Relaxed crystal structures

KSc3Zr2N6 (P-3m1), relaxed in r2SCAN:
{"group": "P-3m1", "cell": {"a": 3.242, "c": 16.844}, "sites": [["K", "1a", 0, 0, 0], ["N", "2d", "1/3", "2/3", 0.1264], ["Zr", "2d", "2/3", "1/3", 0.1853], ["N", "2c", 0, 0, 0.2713], ["Sc", "2d", "1/3", "2/3", 0.3469], ["N", "2d", "2/3", "1/3", 0.4235], ["Sc", "1b", 0, 0, 0.5]]}

CsSc3Zr2N6 (P-3m1), relaxed in r2SCAN:
{"group": "P-3m1", "cell": {"a": 3.269, "c": 17.461}, "sites": [["Cs", "1a", 0, 0, 0], ["N", "2d", "1/3", "2/3", 0.1415], ["Zr", "2d", "2/3", "1/3", 0.1974], ["N", "2c", 0, 0, 0.2802], ["Sc", "2d", "1/3", "2/3", 0.3529], ["N", "2d", "2/3", "1/3", 0.4265], ["Sc", "1b", 0, 0, 0.5]]}

CsYSc4Zr2N8 (R-3m), relaxed in r2SCAN:
{"group": "R-3m", "cell": {"a": 3.282, "c": 68.69}, "sites": [["Cs", "3a", 0, 0, 0], ["N", "6c", 0, 0, 0.2973], ["Zr", "6c", 0, 0, 0.3835], ["N", "6c", 0, 0, 0.0711], ["Sc", "6c", 0, 0, 0.2438], ["N", "6c", 0, 0, 0.4416], ["Sc", "6c", 0, 0, 0.1269], ["N", "6c", 0, 0, 0.1877], ["Y", "3b", 0, 0, 0.5]]}

Sc3InZr2N6 (P-3m1), relaxed in r2SCAN:
{"group": "P-3m1", "cell": {"a": 3.235, "c": 17.02}, "sites": [["In", "1a", 0, 0, 0], ["N", "2d", "1/3", "2/3", 0.1308], ["Zr", "2d", "2/3", "1/3", 0.1886], ["N", "2c", 0, 0, 0.2735], ["Sc", "2d", "1/3", "2/3", 0.3484], ["N", "2d", "2/3", "1/3", 0.4243], ["Sc", "1b", 0, 0, 0.5]]}

CsYSc4Zr2N8 (R-3m), relaxed in PBEsol:
{"group": "R-3m", "cell": {"a": 3.256, "c": 68.044}, "sites": [["Cs", "3a", 0, 0, 0], ["N", "6c", 0, 0, 0.2977], ["Zr", "6c", 0, 0, 0.3833], ["N", "6c", 0, 0, 0.0709], ["Sc", "6c", 0, 0, 0.2439], ["N", "6c", 0, 0, 0.4415], ["Sc", "6c", 0, 0, 0.1268], ["N", "6c", 0, 0, 0.1878], ["Y", "3b", 0, 0, 0.5]]}

CsLuSc4Zr2N8 (R-3m), relaxed in r2SCAN:
{"group": "R-3m", "cell": {"a": 3.27, "c": 68.402}, "sites": [["Cs", "3a", 0, 0, 0], ["N", "6c", 0, 0, 0.2972], ["Zr", "6c", 0, 0, 0.3837], ["N", "6c", 0, 0, 0.0715], ["Sc", "6c", 0, 0, 0.2433], ["N", "6c", 0, 0, 0.4422], ["Sc", "6c", 0, 0, 0.1276], ["N", "6c", 0, 0, 0.1869], ["Lu", "3b", 0, 0, 0.5]]}

CsYSc4Zr2N8 (P21/m), relaxed in r2SCAN:
{"group": "P2_1/m", "cell": {"a": 5.632, "b": 3.285, "c": 24.833, "beta": 93.76}, "sites": [["Cs", "2e", 0.2634, 0.25, 0.0491], ["N", "2e", 0.9817, 0.25, 0.1382], ["N", "2e", 0.4714, 0.75, 0.1361], ["Zr", "2e", 0.6546, 0.25, 0.1744], ["Zr", "2e", 0.1508, 0.75, 0.1782], ["N", "2e", 0.3399, 0.25, 0.2351], ["N", "2e", 0.8375, 0.75, 0.2342], ["Sc", "2e", 0.0193, 0.25, 0.2863], ["Sc", "2e", 0.5207, 0.75, 0.2855], ["N", "2e", 0.7036, 0.25, 0.3378], ["N", "2e", 0.2018, 0.75, 0.3378], ["Sc", "2e", 0.3848, 0.25, 0.3895], ["Sc", "2e", 0.8844, 0.75, 0.3896], ["N", "2e", 0.0673, 0.25, 0.4416], ["N", "2e", 0.5668, 0.75, 0.4414], ["Y", "2e", 0.75, 0.25, 0.5001]]}

CsYSc4Zr2N8 (P63/mmc), relaxed in r2SCAN:
{"group": "P6_3/mmc", "cell": {"a": 3.283, "c": 45.781}, "sites": [["Y", "2a", 0, 0, 0], ["N", "4f", "1/3", "2/3", 0.0316], ["Sc", "4f", "2/3", "1/3", 0.0597], ["N", "4e", 0, 0, 0.0876], ["Sc", "4f", "1/3", "2/3", 0.1157], ["N", "4f", "2/3", "1/3", 0.1433], ["Zr", "4e", 0, 0, 0.1748], ["N", "4f", "1/3", "2/3", 0.196], ["Cs", "2d", "2/3", "1/3", 0.25]]}
